Relaxed structures from a DFT study of AlMe2(OiPr) adsorbed on bare InP(110)

They can include metastable forms and reference structures, such as a clean host or a free molecule. Learned potentials proposed many of the starting structures, and made any amorphous part.

A slab (AlC5H13In30OP30), relaxed in r2SCAN+rVV10 with the first 24 atoms held:
80
Lattice="12.4857 0 0 0 11.7716 0 0 0 33" pbc="T T F"
P 2.082 1.655 5
P 6.243 1.657 5.001
P 10.404 1.655 5
P 2.081 7.543 5.002
P 6.243 7.545 5.001
P 10.405 7.543 5.002
In 0 0.414 5.651
In 4.163 0.413 5.651
In 8.323 0.413 5.651
In 0 6.3 5.651
In 4.162 6.301 5.651
In 8.323 6.301 5.651
In 2.083 2.927 7.23
In 6.243 2.928 7.231
In 10.403 2.927 7.23
In 2.08 8.813 7.234
In 6.243 8.815 7.232
In 10.406 8.813 7.234
P 0 4.403 7.308
P 4.162 4.407 7.311
P 8.323 4.407 7.311
P 0 10.293 7.313
P 4.161 10.292 7.313
P 8.325 10.292 7.313
In 4.165 0.03 9.381
In 8.316 0.01 9.399
In 12.475 0.021 9.406
P 2.076 1.514 9.388
P 6.242 1.524 9.398
P 10.395 1.508 9.384
In 4.186 5.88 9.396
In 8.335 5.875 9.403
In 12.474 5.885 9.383
P 2.09 7.355 9.352
P 6.257 7.386 9.394
P 10.404 7.39 9.394
P 0.003 4.376 11.449
In 2.071 8.882 11.389
P 4.141 4.411 11.491
P 8.348 4.366 11.474
In 6.235 8.835 11.527
In 10.412 8.826 11.538
P 4.169 10.325 11.452
P 8.326 10.295 11.485
P 12.479 10.312 11.474
In 2.074 2.873 11.582
In 6.239 2.923 11.577
In 10.44 2.85 11.587
In 12.345 6.248 13.089
In 4.202 6.314 13.129
In 8.284 6.269 13.104
In 4.186 0.378 13.231
In 8.367 0.416 13.165
In 0.114 0.116 13.476
P 1.996 7.506 13.568
P 6.28 1.65 13.798
P 10.493 1.57 13.786
P 2.108 1.654 13.788
P 10.343 7.538 13.78
P 6.244 7.574 13.789
H 4.055 9.988 14.385
O 0.473 10.39 15.146
Al 1.828 9.172 15.404
C 3.572 10.129 15.364
H 10.346 11.07 15.547
H 3.428 11.195 15.584
H 10.643 9.396 16.045
H 12.138 1.114 16.123
H 4.294 9.745 16.091
C 10.813 10.44 16.308
C 12.294 10.734 16.407
C 0.115 0.394 16.803
H 1.191 0.576 16.822
H 2.129 7.129 16.888
H 0.438 7.607 16.934
C 1.462 7.997 16.938
H 0.232 10.076 17.17
H 10.325 10.65 17.263
H 12.2 0.589 17.801
H 1.627 8.461 17.915

A slab (AlC5H13In30OP30), relaxed in r2SCAN+rVV10 with the first 24 atoms held:
80
Lattice="12.4857 0 0 0 11.7716 0 0 0 33" pbc="T T F"
P 2.082 1.655 5
P 6.243 1.657 5.001
P 10.404 1.655 5
P 2.081 7.543 5.002
P 6.243 7.545 5.001
P 10.405 7.543 5.002
In 0 0.414 5.651
In 4.163 0.413 5.651
In 8.323 0.413 5.651
In 0 6.3 5.651
In 4.162 6.301 5.651
In 8.323 6.301 5.651
In 2.083 2.927 7.23
In 6.243 2.928 7.231
In 10.403 2.927 7.23
In 2.08 8.813 7.234
In 6.243 8.815 7.232
In 10.406 8.813 7.234
P 0 4.403 7.308
P 4.162 4.407 7.311
P 8.323 4.407 7.311
P 0 10.293 7.313
P 4.161 10.292 7.313
P 8.325 10.292 7.313
P 6.253 7.347 9.346
In 4.148 0.033 9.389
In 8.325 0.034 9.382
In 12.475 0.015 9.397
P 2.066 1.516 9.39
P 6.237 1.522 9.392
P 10.401 1.53 9.402
In 0.009 5.864 9.405
In 4.147 5.882 9.391
In 8.35 5.877 9.397
P 2.075 7.384 9.39
P 10.42 7.383 9.395
In 6.236 8.875 11.378
P 4.151 10.293 11.425
P 0.021 4.367 11.489
P 4.155 4.38 11.464
P 8.304 4.421 11.502
In 2.076 8.822 11.53
In 10.392 8.835 11.526
P 8.327 10.325 11.452
P 12.481 10.296 11.479
In 2.109 2.846 11.606
In 6.237 2.889 11.586
In 10.398 2.922 11.589
In 4.011 6.261 13.098
In 8.346 6.331 13.139
In 12.438 6.281 13.112
In 0.049 0.403 13.175
In 8.345 0.372 13.238
In 4.293 0.118 13.385
P 6.141 7.53 13.573
P 2.183 1.54 13.797
P 10.443 1.638 13.805
P 6.266 1.654 13.784
P 2.009 7.559 13.785
P 10.395 7.585 13.793
H 8.188 9.965 14.421
O 4.604 10.439 15.092
Al 5.926 9.207 15.418
C 7.689 10.135 15.386
H 7.555 11.207 15.578
H 3.402 0.158 15.851
H 2.186 9.789 15.973
H 8.393 9.762 16.137
C 3.915 11.04 16.239
H 4.647 7.363 16.698
H 5.618 0.45 16.845
C 2.853 10.106 16.776
H 6.381 7.243 16.946
C 5.549 7.954 16.887
H 3.29 9.217 17.228
C 4.91 11.517 17.282
H 2.262 10.624 17.536
H 5.463 10.685 17.724
H 5.44 8.395 17.882
H 4.378 0.253 18.09

A slab (AlC5H13In30OP30), relaxed in r2SCAN+rVV10 with the first 24 atoms held:
80
Lattice="12.4857 0 0 0 11.7716 0 0 0 33" pbc="T T F"
P 2.082 1.655 5
P 6.243 1.657 5.001
P 10.404 1.655 5
P 2.081 7.543 5.002
P 6.243 7.545 5.001
P 10.405 7.543 5.002
In 0 0.414 5.651
In 4.163 0.413 5.651
In 8.323 0.413 5.651
In 0 6.3 5.651
In 4.162 6.301 5.651
In 8.323 6.301 5.651
In 2.083 2.927 7.23
In 6.243 2.928 7.231
In 10.403 2.927 7.23
In 2.08 8.813 7.234
In 6.243 8.815 7.232
In 10.406 8.813 7.234
P 0 4.403 7.308
P 4.162 4.407 7.311
P 8.323 4.407 7.311
P 0 10.293 7.313
P 4.161 10.292 7.313
P 8.325 10.292 7.313
In 8.323 0.002 9.397
In 12.481 0.003 9.399
P 2.084 1.496 9.388
P 6.244 1.501 9.385
P 10.404 1.502 9.386
In 4.169 5.909 9.38
In 8.322 5.892 9.388
In 12.475 5.908 9.376
P 2.079 7.393 9.392
P 6.25 7.398 9.388
P 10.395 7.399 9.39
In 4.171 11.769 9.41
In 10.392 2.913 11.543
In 2.079 3.013 11.459
P 4.189 4.416 11.456
P 8.315 4.394 11.454
P 12.456 4.419 11.45
In 6.244 8.81 11.548
P 0.001 10.275 11.464
P 4.169 10.285 11.479
P 8.323 10.295 11.487
In 6.242 2.894 11.552
In 2.094 8.812 11.552
In 10.401 8.811 11.551
In 8.312 0.424 13.149
In 4.172 6.294 13.128
In 8.338 6.277 13.117
In 12.48 6.296 13.123
In 12.444 0.349 13.177
In 4.185 0.269 13.301
P 2.062 1.673 13.627
P 6.235 1.666 13.783
P 10.396 1.667 13.777
P 2.082 7.519 13.774
P 6.261 7.521 13.776
P 10.403 7.536 13.785
H 0.211 10.156 14.863
H 4.633 9.432 15.185
O 3.478 11.121 15.175
C 0.367 10.92 15.638
Al 2.018 0.281 15.694
H 11.902 11.429 15.829
C 4.246 10.145 15.923
H 6.033 11.365 15.909
H 2.525 8.921 16.366
H 0.535 10.31 16.538
C 5.405 10.828 16.622
C 3.349 9.403 16.891
H 6.024 10.088 17.133
H 3.158 1.976 17.238
C 2.249 1.37 17.294
H 1.411 2.061 17.426
H 3.923 8.63 17.405
H 5.036 11.545 17.359
H 2.953 10.082 17.654
H 2.313 0.771 18.208

A slab (AlC5H13In30OP30), relaxed in r2SCAN+rVV10 with the first 24 atoms held:
80
Lattice="12.4857 0 0 0 11.7716 0 0 0 33" pbc="T T F"
P 2.082 1.655 5
P 6.243 1.657 5.001
P 10.404 1.655 5
P 2.081 7.543 5.002
P 6.243 7.545 5.001
P 10.405 7.543 5.002
In 0 0.414 5.651
In 4.163 0.413 5.651
In 8.323 0.413 5.651
In 0 6.3 5.651
In 4.162 6.301 5.651
In 8.323 6.301 5.651
In 2.083 2.927 7.23
In 6.243 2.928 7.231
In 10.403 2.927 7.23
In 2.08 8.813 7.234
In 6.243 8.815 7.232
In 10.406 8.813 7.234
P 0 4.403 7.308
P 4.162 4.407 7.311
P 8.323 4.407 7.311
P 0 10.293 7.313
P 4.161 10.292 7.313
P 8.325 10.292 7.313
In 0.001 0.002 9.4
In 4.16 0.008 9.402
In 8.328 0.019 9.386
P 2.079 1.503 9.388
P 6.24 1.506 9.379
P 10.411 1.504 9.387
In 4.149 5.902 9.384
In 8.335 5.897 9.386
In 12.483 5.884 9.392
P 2.072 7.398 9.395
P 6.243 7.385 9.386
P 10.411 7.396 9.393
P 4.159 4.391 11.442
P 8.331 4.375 11.441
In 6.242 2.902 11.544
P 12.472 4.376 11.459
In 2.088 8.824 11.547
In 10.39 8.829 11.539
In 6.254 8.873 11.48
P 0 10.294 11.493
P 4.159 10.318 11.499
P 8.332 10.334 11.461
In 2.079 2.906 11.554
In 10.397 2.872 11.575
In 4.068 6.236 13.127
In 8.411 6.227 13.114
In 12.479 6.269 13.102
In 0.002 0.413 13.171
In 4.178 0.394 13.25
In 8.311 0.311 13.323
P 6.244 7.416 13.623
P 10.404 1.639 13.818
P 2.078 1.67 13.794
P 6.25 1.715 13.767
P 2.052 7.531 13.779
P 10.421 7.539 13.78
H 6.953 10.642 14.506
H 8.55 9.733 14.554
H 4.302 10.716 14.962
C 7.725 10.167 15.123
Al 6.555 8.653 15.78
H 2.398 9.424 15.875
H 8.065 10.819 15.928
C 4.293 10.435 16.073
O 4.995 9.258 16.233
H 2.262 11.157 16.262
C 2.833 10.243 16.445
H 5.945 0.005 16.518
H 8.277 6.938 16.613
H 4.35 0.745 16.679
C 4.917 11.596 16.833
C 7.316 7.312 16.978
H 6.653 6.451 17.102
H 2.769 9.998 17.508
H 4.916 11.358 17.899
H 7.494 7.725 17.976
